Relaxed structures from a DFT study of the Si vacancy at the C core of the basal 90° Shockley partial in SiC (P63mc)

They can include metastable forms and reference structures, such as a clean host or a free molecule. Learned potentials proposed many of the starting structures, and made any amorphous part.

The defect in the dipole's cell (C448Si447, charge -1, net moment 1 μB), relaxed in r2SCAN:
895
Lattice="19.5527 -20.1928 -1.5565 17.7566 20.1928 1.5522 0 0 12.3107" pbc="T T T"
C 8.896 -5.496 -0.074
C 5.528 -2.89 -0.063
C 17.574 -17.967 -0.019
Si 19.364 -17.342 -0.013
C 19.448 -15.449 -0.011
Si 15.934 -14.798 -0.014
Si 21.236 -14.821 -0.008
C 15.966 -12.909 -0.014
C 21.278 -12.919 -0.009
Si 14.202 -12.279 -0.016
Si 19.508 -12.288 -0.011
Si 24.848 -12.308 -0.009
C 14.203 -10.408 -0.017
C 19.518 -10.396 -0.012
C 24.863 -10.397 -0.009
Si 12.428 -9.794 -0.019
Si 17.74 -9.768 -0.014
Si 23.082 -9.755 -0.01
Si 28.431 -9.766 -0.008
C 12.415 -7.924 -0.024
C 17.722 -7.876 -0.015
C 23.075 -7.844 -0.01
C 28.442 -7.835 -0.006
Si 8.887 -7.343 -0.045
Si 14.172 -7.286 -0.019
Si 19.489 -7.242 -0.013
Si 24.858 -7.199 -0.007
Si 30.236 -7.211 -0.015
C 14.135 -5.411 -0.016
C 19.438 -5.353 -0.012
C 24.83 -5.286 -0.004
C 30.263 -5.292 -0.022
Si 10.641 -4.865 -0.034
Si 5.431 -4.783 -0.046
Si 15.876 -4.751 -0.013
Si 21.201 -4.707 -0.012
Si 32.086 -4.694 -0.015
Si 26.619 -4.62 0.03
C 10.639 -3.022 -0.027
C 15.776 -2.862 -0.006
C 21.086 -2.811 -0.015
C 32.167 -2.787 -0.021
Si 13.988 -2.258 -0.007
Si 3.822 -2.222 -0.018
Si 19.264 -2.199 -0.011
Si 24.639 -2.116 0.009
Si 30.378 -2.111 -0.032
C 13.766 -0.374 0.013
C 4.101 -0.332 0.032
C 19.051 -0.314 -0.009
C 36.019 -0.304 -0.014
Si 11.961 0.218 0.033
C 26.564 -2.685 0.089
Si 6 0.271 0.079
Si 27.164 0.536 0.368
Si 9.388 0.238 1.154
C 8.083 -3.003 1.344
Si 8.04 -4.852 1.442
Si 25.072 0.535 1.401
C 20.224 -17.979 1.527
Si 22.031 -17.36 1.532
C 22.112 -15.462 1.531
C 16.801 -15.435 1.524
Si 18.579 -14.81 1.526
Si 23.913 -14.847 1.532
C 13.321 -12.886 1.524
C 18.619 -12.914 1.527
C 23.948 -12.935 1.531
Si 16.853 -12.284 1.524
Si 22.174 -12.294 1.53
C 11.546 -10.414 1.52
C 16.858 -10.402 1.523
C 22.188 -10.393 1.529
C 27.536 -10.414 1.532
Si 9.771 -9.804 1.516
Si 15.083 -9.781 1.521
Si 20.406 -9.762 1.527
Si 25.759 -9.757 1.53
C 9.765 -7.94 1.502
C 15.066 -7.9 1.518
C 20.391 -7.863 1.527
C 25.762 -7.833 1.531
Si 11.53 -7.321 1.513
Si 16.825 -7.26 1.523
Si 22.167 -7.226 1.529
Si 27.549 -7.191 1.537
C 11.51 -5.46 1.511
C 6.265 -5.438 1.499
C 16.777 -5.376 1.524
C 22.119 -5.331 1.529
C 27.558 -5.27 1.546
Si 13.244 -4.789 1.519
Si 18.528 -4.728 1.526
Si 23.892 -4.676 1.532
Si 29.387 -4.66 1.531
C 2.91 -2.86 1.519
C 13.168 -2.902 1.529
C 18.415 -2.835 1.528
C 23.774 -2.782 1.533
C 29.456 -2.762 1.53
Si 6.383 -2.339 1.501
Si 11.392 -2.31 1.509
Si 16.612 -2.22 1.532
Si 21.935 -2.175 1.53
Si 33.123 -2.177 1.521
C 1.362 -0.314 1.533
C 16.388 -0.335 1.546
C 21.685 -0.293 1.527
C 33.362 -0.284 1.494
Si 3.179 0.307 1.542
Si 19.882 0.327 1.536
Si 35.165 0.334 1.516
Si 29.925 0.392 1.52
C 8.955 2.118 1.463
C 3.346 2.2 1.549
C 19.714 2.22 1.54
C 24.903 2.387 1.548
Si 10.743 2.755 1.535
Si 16.14 2.816 1.545
Si 21.457 2.866 1.537
Si 31.853 2.891 1.54
C 5.238 4.705 1.55
C 10.679 4.659 1.546
C 16.057 4.709 1.543
C 21.387 4.751 1.542
C 31.915 4.776 1.539
Si 7.048 5.306 1.536
Si 12.459 5.308 1.547
Si 17.826 5.353 1.541
Si 23.138 5.406 1.547
Si 28.419 5.457 1.544
C 7.071 7.23 1.544
C 12.437 7.221 1.546
C 17.792 7.25 1.54
C 23.113 7.286 1.542
C 28.42 7.32 1.538
Si 10.648 7.845 1.546
Si 16.005 7.865 1.543
Si 21.336 7.892 1.54
Si 26.646 7.918 1.543
C 10.654 9.767 1.547
C 16.004 9.762 1.542
C 21.328 9.771 1.536
C 26.641 9.779 1.532
Si 14.226 10.396 1.544
Si 19.558 10.401 1.539
Si 24.866 10.393 1.532
C 14.254 12.304 1.545
C 19.579 12.293 1.538
C 24.869 12.261 1.524
Si 16.044 12.928 1.543
Si 21.356 12.913 1.532
C 16.104 14.823 1.543
C 21.407 14.797 1.529
Si 17.903 15.453 1.54
C 18.018 17.349 1.542
Si 16.267 17.994 1.543
Si 27.662 -2.095 1.604
C 11.132 -0.427 1.555
Si 14.564 0.277 1.565
C 14.371 2.172 1.551
C 30.078 2.285 1.554
Si 5.172 2.804 1.555
Si 26.655 2.991 1.598
C 26.658 4.846 1.569
C 6.736 -0.501 1.717
C 28.154 -0.241 1.733
C 8.235 -0.501 2.398
Si 8.817 -2.328 2.899
C 12.419 -7.93 3.047
Si 8.884 -7.331 3.035
C 8.882 -5.473 3.006
Si 10.622 -4.831 3.033
C 10.582 -2.946 3.036
Si 24.68 -2.12 3.042
C 30.82 -0.252 3.01
C 24.404 -0.237 2.998
Si 22.545 0.36 3.046
Si 32.565 0.357 3.047
Si 7.934 2.716 3.021
C 17.571 -17.967 3.061
Si 19.362 -17.343 3.065
C 19.446 -15.449 3.066
Si 15.944 -14.785 3.064
Si 21.236 -14.822 3.068
C 15.972 -12.901 3.064
C 21.277 -12.92 3.068
Si 14.204 -12.28 3.064
Si 19.507 -12.289 3.066
Si 24.853 -12.317 3.069
C 14.204 -10.409 3.061
C 19.518 -10.397 3.066
C 24.866 -10.402 3.069
Si 12.429 -9.796 3.056
Si 17.74 -9.769 3.064
Si 23.084 -9.758 3.068
Si 28.431 -9.768 3.072
C 17.72 -7.878 3.063
C 23.076 -7.846 3.067
C 28.442 -7.836 3.077
Si 14.175 -7.29 3.053
Si 19.488 -7.243 3.065
Si 24.859 -7.201 3.069
Si 30.236 -7.212 3.077
C 14.14 -5.417 3.05
C 19.436 -5.354 3.066
C 24.832 -5.29 3.068
C 30.265 -5.293 3.083
Si 5.422 -4.803 3.051
Si 15.877 -4.751 3.061
Si 21.198 -4.709 3.067
Si 32.092 -4.701 3.071
Si 26.622 -4.623 3.075
C 5.509 -2.926 3.054
C 15.778 -2.86 3.065
C 21.078 -2.816 3.067
C 32.187 -2.805 3.074
C 26.571 -2.69 3.076
Si 13.988 -2.256 3.068
Si 3.798 -2.239 3.065
Si 19.259 -2.2 3.07
Si 30.416 -2.115 3.066
C 13.708 -0.375 3.111
C 3.973 -0.342 3.094
C 19.035 -0.317 3.069
C 36.005 -0.303 3.064
Si 5.766 0.245 3.124
Si 11.846 0.204 3.138
Si 0.509 0.321 3.078
Si 17.228 0.307 3.082
C 6.059 2.138 3.076
C 11.652 2.108 3.096
C 17.054 2.2 3.083
C 22.345 2.247 3.078
C 32.706 2.252 3.072
C 27.521 2.375 3.145
Si 13.437 2.772 3.095
Si 18.809 2.841 3.078
Si 24.062 2.931 3.097
Si 34.481 2.868 3.072
Si 29.271 2.996 3.089
C 7.946 4.637 3.058
C 13.366 4.673 3.087
C 18.729 4.729 3.08
C 24.022 4.802 3.097
C 29.294 4.848 3.078
Si 9.751 5.268 3.084
Si 15.144 5.327 3.085
Si 20.489 5.374 3.08
Si 25.775 5.446 3.103
Si 31.064 5.433 3.078
C 9.752 7.2 3.086
C 15.115 7.233 3.083
C 20.457 7.264 3.079
C 25.764 7.313 3.086
Si 7.973 7.853 3.087
Si 13.325 7.851 3.087
Si 18.676 7.878 3.079
Si 23.989 7.909 3.08
Si 29.305 7.917 3.077
C 13.329 9.76 3.086
C 18.671 9.766 3.078
C 23.982 9.776 3.073
Si 11.55 10.41 3.087
Si 16.897 10.397 3.081
Si 22.211 10.399 3.074
C 11.569 12.338 3.087
C 16.923 12.297 3.081
C 22.221 12.28 3.071
Si 13.369 12.945 3.083
Si 18.706 12.922 3.078
Si 23.995 12.885 3.062
C 13.417 14.847 3.082
C 18.765 14.812 3.077
Si 20.555 15.438 3.07
Si 15.229 15.465 3.081
C 15.336 17.364 3.08
Si 18.929 17.983 3.079
Si 27.872 0.562 3.44
Si 8.334 0.21 4.206
Si 8.032 -4.854 4.546
C 8.067 -3 4.487
Si 29.968 0.537 4.468
C 20.225 -17.978 4.603
Si 22.03 -17.358 4.608
C 22.111 -15.462 4.606
C 16.799 -15.437 4.603
Si 18.579 -14.811 4.605
Si 23.912 -14.847 4.606
C 13.318 -12.893 4.602
C 18.619 -12.915 4.605
C 23.947 -12.936 4.605
Si 16.853 -12.284 4.604
Si 22.174 -12.295 4.606
C 11.546 -10.413 4.596
C 16.858 -10.402 4.603
C 22.188 -10.394 4.606
C 27.536 -10.418 4.607
Si 9.77 -9.804 4.592
Si 15.082 -9.779 4.599
Si 20.407 -9.762 4.604
Si 25.76 -9.759 4.608
C 9.765 -7.941 4.575
C 15.064 -7.898 4.596
C 20.393 -7.861 4.604
C 25.761 -7.833 4.609
Si 11.531 -7.325 4.578
Si 16.823 -7.259 4.6
Si 22.169 -7.224 4.606
Si 27.545 -7.183 4.615
C 11.517 -5.466 4.565
C 6.265 -5.448 4.587
C 16.774 -5.376 4.602
C 22.125 -5.326 4.606
C 27.536 -5.247 4.625
Si 13.26 -4.814 4.591
Si 18.525 -4.728 4.605
Si 23.903 -4.67 4.605
Si 29.341 -4.609 4.608
C 2.904 -2.859 4.608
C 13.214 -2.944 4.594
C 18.41 -2.836 4.607
C 23.808 -2.766 4.596
C 29.339 -2.634 4.602
Si 11.457 -2.403 4.597
Si 6.394 -2.286 4.595
Si 16.606 -2.221 4.611
Si 21.946 -2.173 4.599
Si 33.135 -2.178 4.604
C 1.353 -0.314 4.626
C 16.385 -0.337 4.62
C 21.686 -0.293 4.576
C 33.365 -0.285 4.601
Si 3.166 0.304 4.646
Si 14.557 0.273 4.642
Si 19.88 0.326 4.598
Si 35.165 0.334 4.61
Si 25.113 0.387 4.596
C 8.781 2.054 4.567
C 3.353 2.195 4.628
C 14.37 2.168 4.632
C 19.709 2.219 4.615
C 24.95 2.285 4.629
C 30.136 2.388 4.617
Si 10.662 2.655 4.623
Si 5.187 2.789 4.631
Si 16.136 2.813 4.625
Si 21.451 2.865 4.614
Si 31.887 2.933 4.613
C 10.64 4.599 4.625
C 5.244 4.691 4.625
C 16.056 4.706 4.623
C 21.384 4.752 4.618
C 26.655 4.833 4.645
C 31.935 4.805 4.615
Si 7.061 5.268 4.625
Si 12.434 5.277 4.625
Si 17.825 5.351 4.62
Si 23.132 5.419 4.623
Si 28.419 5.446 4.627
C 7.077 7.207 4.625
C 12.426 7.202 4.623
C 17.791 7.249 4.619
C 23.109 7.294 4.619
C 28.42 7.314 4.618
Si 10.644 7.838 4.627
Si 16.004 7.863 4.622
Si 21.334 7.894 4.618
Si 26.646 7.917 4.621
C 10.654 9.763 4.625
C 16.004 9.76 4.621
C 21.326 9.772 4.614
C 26.641 9.777 4.609
Si 14.226 10.396 4.624
Si 19.556 10.4 4.617
Si 24.867 10.394 4.61
C 14.253 12.306 4.623
C 19.575 12.29 4.616
C 24.867 12.264 4.602
Si 16.044 12.928 4.62
Si 21.352 12.907 4.612
C 16.103 14.824 4.62
C 21.398 14.788 4.61
Si 17.903 15.453 4.617
C 18.016 17.351 4.619
Si 16.263 17.993 4.62
Si 27.379 -2.066 4.671
C 11.07 -0.573 4.718
C 6.603 -0.396 4.662
Si 26.662 2.972 4.672
C 26.889 -0.234 4.795
C 9.608 -0.74 5.063
Si 9.037 -2.351 5.942
C 17.575 -17.967 6.137
Si 19.366 -17.343 6.143
C 19.449 -15.449 6.144
Si 15.934 -14.798 6.141
Si 21.238 -14.822 6.146
C 15.966 -12.909 6.141
C 21.279 -12.92 6.145
Si 14.202 -12.279 6.14
Si 19.508 -12.289 6.143
Si 24.85 -12.314 6.145
C 14.203 -10.408 6.137
C 19.518 -10.397 6.143
C 24.864 -10.4 6.146
Si 12.428 -9.795 6.134
Si 17.74 -9.768 6.141
Si 23.082 -9.757 6.145
Si 28.431 -9.769 6.146
C 12.414 -7.927 6.125
C 17.72 -7.876 6.14
C 23.076 -7.845 6.145
C 28.442 -7.836 6.149
Si 8.886 -7.34 6.114
Si 14.173 -7.291 6.135
Si 19.488 -7.242 6.143
Si 24.858 -7.2 6.147
Si 30.236 -7.212 6.139
C 8.899 -5.492 6.084
C 14.138 -5.421 6.137
C 19.436 -5.353 6.143
C 30.263 -5.293 6.133
Si 10.66 -4.891 6.123
Si 5.429 -4.781 6.128
Si 15.875 -4.753 6.142
Si 21.2 -4.707 6.143
Si 32.086 -4.694 6.141
C 10.694 -3.072 6.126
C 5.519 -2.892 6.134
C 15.776 -2.863 6.148
C 21.083 -2.812 6.141
C 32.168 -2.787 6.134
Si 19.26 -2.199 6.145
Si 30.378 -2.111 6.123
C 19.045 -0.314 6.148
C 24.227 -0.261 6.1
C 36.017 -0.305 6.145
C 30.643 -0.219 6.075
Si 22.481 0.351 6.126
Si 32.498 0.368 6.119
C 22.337 2.247 6.148
Si 23.995 12.881 6.145
C 24.829 -5.287 6.151
Si 26.619 -4.621 6.185
C 26.563 -2.685 6.244
Si 13.984 -2.262 6.152
Si 3.808 -2.224 6.152
Si 24.639 -2.116 6.164
C 13.723 -0.381 6.174
C 4.03 -0.334 6.19
Si 0.507 0.322 6.162
Si 5.887 0.262 6.235
Si 17.222 0.304 6.161
C 6.053 2.144 6.183
C 11.624 2.078 6.17
C 17.052 2.198 6.162
C 32.695 2.253 6.151
C 27.508 2.353 6.223
Si 7.92 2.624 6.192
Si 13.413 2.758 6.168
Si 18.809 2.837 6.157
Si 24.057 2.935 6.151
Si 29.262 2.945 6.171
Si 34.478 2.865 6.154
C 7.949 4.591 6.171
C 13.354 4.661 6.164
C 18.729 4.726 6.159
C 24.02 4.804 6.155
C 29.287 4.817 6.164
Si 9.742 5.241 6.169
Si 15.135 5.32 6.161
Si 20.489 5.373 6.158
Si 25.775 5.444 6.176
Si 31.058 5.422 6.156
C 9.749 7.186 6.164
C 15.111 7.227 6.16
C 20.457 7.264 6.157
C 25.764 7.311 6.162
Si 7.974 7.848 6.162
Si 13.32 7.841 6.163
Si 18.675 7.877 6.158
Si 23.989 7.909 6.158
Si 29.305 7.919 6.154
C 13.329 9.753 6.162
C 18.671 9.766 6.157
C 23.982 9.776 6.151
Si 11.552 10.404 6.164
Si 16.896 10.396 6.159
Si 22.211 10.398 6.153
C 11.575 12.325 6.164
C 16.922 12.296 6.159
C 22.221 12.278 6.15
Si 13.371 12.942 6.164
Si 18.705 12.922 6.156
C 13.423 14.844 6.164
C 18.763 14.812 6.156
Si 20.552 15.439 6.153
Si 15.233 15.464 6.161
C 15.343 17.363 6.162
Si 18.924 17.983 6.164
Si 11.852 0.177 6.257
Si 27.164 0.536 6.523
C 8.132 -2.962 7.513
Si 8.058 -4.828 7.604
Si 25.072 0.535 7.556
C 20.225 -17.977 7.685
Si 22.032 -17.358 7.692
C 22.111 -15.461 7.688
C 16.801 -15.435 7.679
Si 18.58 -14.809 7.681
Si 23.912 -14.846 7.689
C 13.321 -12.886 7.679
C 18.619 -12.913 7.681
C 23.947 -12.934 7.686
Si 16.853 -12.284 7.679
Si 22.174 -12.294 7.684
C 11.547 -10.414 7.675
C 16.858 -10.402 7.679
C 22.188 -10.393 7.684
C 27.537 -10.414 7.685
Si 9.771 -9.806 7.672
Si 15.082 -9.781 7.678
Si 20.406 -9.762 7.682
Si 25.759 -9.757 7.685
C 9.767 -7.944 7.657
C 15.064 -7.9 7.676
C 20.39 -7.863 7.682
C 25.762 -7.833 7.686
Si 11.534 -7.334 7.67
Si 16.823 -7.26 7.679
Si 22.166 -7.226 7.683
Si 27.549 -7.192 7.691
C 11.522 -5.484 7.669
C 6.281 -5.425 7.66
C 16.774 -5.376 7.681
C 22.118 -5.331 7.684
C 27.558 -5.27 7.701
Si 13.251 -4.799 7.676
Si 18.525 -4.728 7.682
Si 23.891 -4.677 7.687
Si 29.387 -4.659 7.686
C 2.91 -2.855 7.688
C 13.189 -2.923 7.687
C 18.411 -2.836 7.685
C 23.774 -2.782 7.688
C 29.456 -2.762 7.685
Si 6.443 -2.261 7.659
Si 11.414 -2.327 7.677
Si 16.603 -2.221 7.69
Si 21.934 -2.175 7.684
Si 33.123 -2.176 7.677
C 1.36 -0.312 7.704
C 16.372 -0.338 7.704
C 21.685 -0.293 7.681
C 33.362 -0.283 7.651
Si 3.175 0.308 7.717
Si 14.53 0.265 7.724
Si 19.882 0.327 7.69
Si 35.165 0.334 7.674
Si 29.925 0.392 7.675
C 3.341 2.201 7.707
C 14.356 2.161 7.708
C 19.714 2.219 7.694
C 30.078 2.285 7.709
C 24.903 2.387 7.703
Si 10.656 2.635 7.726
Si 5.163 2.806 7.708
Si 16.127 2.808 7.7
Si 21.458 2.865 7.692
Si 31.854 2.891 7.695
C 10.642 4.592 7.708
C 5.235 4.704 7.702
C 16.05 4.702 7.699
C 21.387 4.75 7.697
C 26.658 4.846 7.724
C 31.916 4.776 7.694
Si 7.05 5.288 7.695
Si 12.43 5.27 7.704
Si 17.821 5.349 7.697
Si 23.138 5.406 7.702
Si 28.419 5.457 7.699
C 7.072 7.218 7.698
C 12.425 7.198 7.701
C 17.789 7.247 7.697
C 23.113 7.286 7.697
C 28.421 7.321 7.693
Si 10.643 7.835 7.702
Si 16.001 7.86 7.698
Si 21.336 7.892 7.696
Si 26.646 7.918 7.698
C 10.653 9.761 7.702
C 16.003 9.758 7.698
C 21.329 9.771 7.693
C 26.641 9.778 7.686
Si 14.225 10.392 7.7
Si 19.559 10.401 7.695
Si 24.867 10.393 7.689
C 14.253 12.302 7.701
C 19.579 12.293 7.694
C 24.869 12.261 7.682
Si 16.044 12.927 7.699
Si 21.356 12.913 7.69
C 16.103 14.823 7.699
C 21.405 14.797 7.689
Si 17.903 15.453 7.698
C 18.017 17.349 7.703
Si 16.266 17.993 7.701
Si 27.662 -2.095 7.759
C 11.076 -0.511 7.757
C 6.746 -0.394 7.784
C 8.831 1.967 7.774
Si 26.655 2.991 7.753
C 28.154 -0.241 7.888
Si 8.632 -0.003 8.511
Si 8.932 -2.314 9.064
C 17.57 -17.966 9.217
Si 19.362 -17.341 9.221
C 19.446 -15.447 9.222
Si 15.945 -14.785 9.219
Si 21.235 -14.82 9.225
C 15.973 -12.901 9.22
C 21.277 -12.918 9.223
Si 14.204 -12.281 9.219
Si 19.507 -12.288 9.222
Si 24.848 -12.307 9.224
C 14.205 -10.41 9.217
C 19.517 -10.396 9.221
C 24.863 -10.396 9.224
Si 12.43 -9.798 9.214
Si 17.739 -9.769 9.219
Si 23.081 -9.755 9.223
Si 28.43 -9.766 9.226
C 12.419 -7.933 9.209
C 17.719 -7.877 9.218
C 23.075 -7.844 9.223
C 28.442 -7.834 9.231
Si 8.887 -7.331 9.189
Si 14.174 -7.289 9.214
Si 19.487 -7.243 9.22
Si 24.858 -7.2 9.224
Si 30.236 -7.211 9.231
C 8.893 -5.476 9.161
C 14.138 -5.416 9.216
C 19.435 -5.354 9.222
C 24.832 -5.29 9.223
C 30.265 -5.293 9.238
Si 10.643 -4.854 9.197
Si 5.442 -4.771 9.204
Si 15.874 -4.751 9.221
Si 21.198 -4.709 9.222
Si 32.092 -4.701 9.226
Si 26.622 -4.623 9.23
C 10.638 -3.002 9.207
C 5.55 -2.879 9.203
C 15.774 -2.861 9.229
C 21.078 -2.816 9.222
C 32.186 -2.805 9.229
C 26.572 -2.69 9.231
Si 13.978 -2.257 9.231
Si 3.827 -2.222 9.222
Si 19.258 -2.201 9.224
Si 24.68 -2.12 9.196
Si 30.415 -2.115 9.222
C 19.035 -0.317 9.222
C 30.819 -0.252 9.166
C 36.006 -0.302 9.225
C 24.404 -0.237 9.153
Si 0.512 0.323 9.242
Si 17.228 0.305 9.232
Si 22.546 0.36 9.2
Si 32.564 0.358 9.202
C 6.032 2.178 9.245
C 17.055 2.199 9.234
C 22.346 2.247 9.233
C 32.706 2.252 9.227
Si 7.882 2.734 9.234
Si 13.417 2.754 9.25
Si 18.809 2.84 9.231
Si 34.481 2.868 9.228
Si 29.271 2.996 9.244
C 7.932 4.649 9.24
C 13.354 4.658 9.243
C 18.729 4.728 9.234
C 29.294 4.848 9.233
Si 9.738 5.253 9.24
Si 15.134 5.32 9.239
Si 20.489 5.374 9.234
Si 31.065 5.433 9.233
C 9.749 7.193 9.242
C 15.11 7.227 9.238
C 20.457 7.265 9.234
C 25.764 7.312 9.241
Si 13.318 7.84 9.239
Si 7.972 7.854 9.239
Si 18.676 7.878 9.234
Si 23.989 7.909 9.236
Si 29.306 7.917 9.232
C 13.326 9.754 9.239
C 18.671 9.767 9.234
C 23.983 9.776 9.228
Si 11.549 10.409 9.24
Si 16.897 10.397 9.236
Si 22.214 10.403 9.23
C 11.569 12.337 9.241
C 16.924 12.297 9.236
C 22.227 12.286 9.227
Si 13.368 12.945 9.238
Si 18.707 12.924 9.234
Si 24.002 12.894 9.221
C 13.416 14.847 9.237
C 18.766 14.814 9.235
Si 20.556 15.444 9.231
Si 15.229 15.465 9.237
C 15.335 17.364 9.238
Si 18.929 17.984 9.243
C 13.685 -0.382 9.285
C 4.035 -0.328 9.261
Si 11.765 0.174 9.297
Si 5.86 0.292 9.271
C 11.633 2.078 9.261
C 27.52 2.375 9.3
Si 24.062 2.931 9.252
C 24.023 4.802 9.252
Si 25.775 5.446 9.258
Si 27.872 0.562 9.595
C 8.104 -2.998 10.621
C 8.414 0.36 10.57
Si 29.968 0.537 10.623
Si 9.771 -9.805 10.747
C 9.767 -7.943 10.731
Si 11.532 -7.326 10.742
C 11.516 -5.469 10.739
C 6.274 -5.442 10.734
Si 8.043 -4.85 10.695
Si 6.468 -2.225 10.726
C 21.687 -0.293 10.73
C 20.224 -17.976 10.759
Si 22.029 -17.354 10.766
C 22.109 -15.459 10.764
C 16.799 -15.437 10.758
Si 18.578 -14.81 10.761
Si 23.909 -14.841 10.766
C 13.318 -12.893 10.758
C 18.619 -12.914 10.761
C 23.946 -12.931 10.763
Si 16.853 -12.284 10.76
Si 22.173 -12.292 10.762
C 11.547 -10.414 10.753
C 16.858 -10.401 10.759
C 22.187 -10.392 10.761
C 27.536 -10.41 10.764
Si 15.082 -9.779 10.756
Si 20.406 -9.761 10.76
Si 25.758 -9.754 10.763
C 15.064 -7.897 10.754
C 20.392 -7.86 10.759
C 25.76 -7.83 10.764
Si 16.823 -7.259 10.757
Si 22.169 -7.223 10.761
Si 27.545 -7.182 10.77
C 16.774 -5.376 10.759
C 22.126 -5.325 10.761
C 27.536 -5.246 10.78
Si 13.25 -4.8 10.753
Si 18.526 -4.728 10.761
Si 23.903 -4.669 10.76
Si 29.341 -4.608 10.763
C 2.914 -2.851 10.756
C 13.186 -2.92 10.766
C 18.412 -2.836 10.764
C 23.808 -2.766 10.751
C 29.339 -2.633 10.757
Si 11.415 -2.354 10.762
Si 16.608 -2.221 10.765
Si 21.947 -2.173 10.754
Si 33.134 -2.177 10.759
Si 27.379 -2.066 10.826
C 1.377 -0.311 10.783
C 6.833 -0.276 10.796
C 16.396 -0.336 10.773
C 33.363 -0.285 10.757
Si 3.206 0.31 10.803
Si 14.575 0.274 10.781
Si 19.882 0.327 10.751
Si 35.163 0.336 10.766
Si 25.112 0.387 10.752
C 8.708 1.984 10.758
C 3.354 2.201 10.793
C 14.381 2.169 10.779
C 19.71 2.22 10.768
C 24.95 2.285 10.784
C 30.136 2.388 10.773
Si 10.643 2.631 10.78
Si 5.181 2.8 10.8
Si 16.143 2.816 10.774
Si 21.451 2.866 10.769
Si 31.887 2.933 10.769
Si 26.661 2.972 10.827
C 10.626 4.588 10.783
C 5.24 4.703 10.789
C 16.058 4.707 10.775
C 21.384 4.752 10.773
C 26.655 4.833 10.8
C 31.935 4.805 10.77
Si 7.047 5.307 10.779
Si 12.429 5.27 10.779
Si 17.827 5.353 10.773
Si 23.132 5.419 10.778
Si 28.419 5.446 10.782
C 7.07 7.231 10.779
C 12.423 7.199 10.779
C 17.792 7.25 10.773
C 23.109 7.294 10.774
C 28.421 7.314 10.774
Si 10.643 7.843 10.777
Si 16.004 7.864 10.774
Si 21.334 7.896 10.772
Si 26.646 7.917 10.776
C 10.653 9.765 10.779
C 16.004 9.761 10.774
C 21.328 9.774 10.769
C 26.641 9.776 10.765
Si 14.226 10.396 10.775
Si 19.559 10.403 10.771
Si 24.868 10.394 10.765
C 14.253 12.306 10.776
C 19.581 12.296 10.771
C 24.871 12.263 10.757
Si 16.044 12.929 10.775
Si 21.36 12.917 10.767
C 16.103 14.824 10.775
C 21.413 14.803 10.765
Si 17.903 15.455 10.773
C 18.015 17.353 10.778
Si 16.263 17.994 10.778
C 10.974 -0.512 10.944
C 26.889 -0.234 10.951
C 9.406 -0.412 11.544
Si 8.963 -2.321 12.088
C 30.642 -0.219 12.23
C 24.227 -0.261 12.256
Si 0.51 0.324 12.31
Si 17.233 0.307 12.312
Si 22.481 0.351 12.281
Si 32.497 0.368 12.275
C 11.674 2.112 12.312
C 17.057 2.201 12.315
C 22.336 2.247 12.304
C 32.694 2.254 12.306
Si 7.93 2.726 12.302
Si 13.448 2.781 12.312
Si 18.812 2.839 12.311
Si 24.056 2.935 12.306
Si 29.262 2.944 12.327
Si 34.477 2.865 12.309
C 7.944 4.651 12.31
C 13.369 4.678 12.317
C 18.731 4.728 12.312
C 24.02 4.804 12.31
C 29.287 4.817 12.32
Si 9.746 5.272 12.317
Si 15.146 5.33 12.313
Si 20.491 5.374 12.312
Si 25.775 5.444 12.332
Si 31.058 5.422 12.311
C 9.751 7.205 12.317
C 15.116 7.234 12.314
C 20.458 7.265 12.311
C 25.764 7.311 12.317
Si 13.325 7.849 12.313
Si 7.972 7.861 12.317
Si 18.677 7.879 12.312
Si 23.989 7.909 12.313
Si 29.305 7.918 12.31
C 13.33 9.758 12.314
C 18.672 9.768 12.311
C 23.983 9.776 12.305
Si 11.552 10.407 12.317
Si 16.897 10.398 12.313
Si 22.212 10.4 12.307
C 11.575 12.327 12.319
C 16.923 12.298 12.313
C 22.224 12.281 12.304
Si 13.371 12.943 12.318
Si 18.707 12.924 12.31
Si 23.999 12.884 12.295
C 13.422 14.844 12.319
C 18.767 14.815 12.31
Si 20.557 15.445 12.304
Si 15.232 15.464 12.316
C 15.342 17.363 12.317
Si 18.933 17.986 12.316
C 6.081 2.165 12.356
C 27.508 2.353 12.379
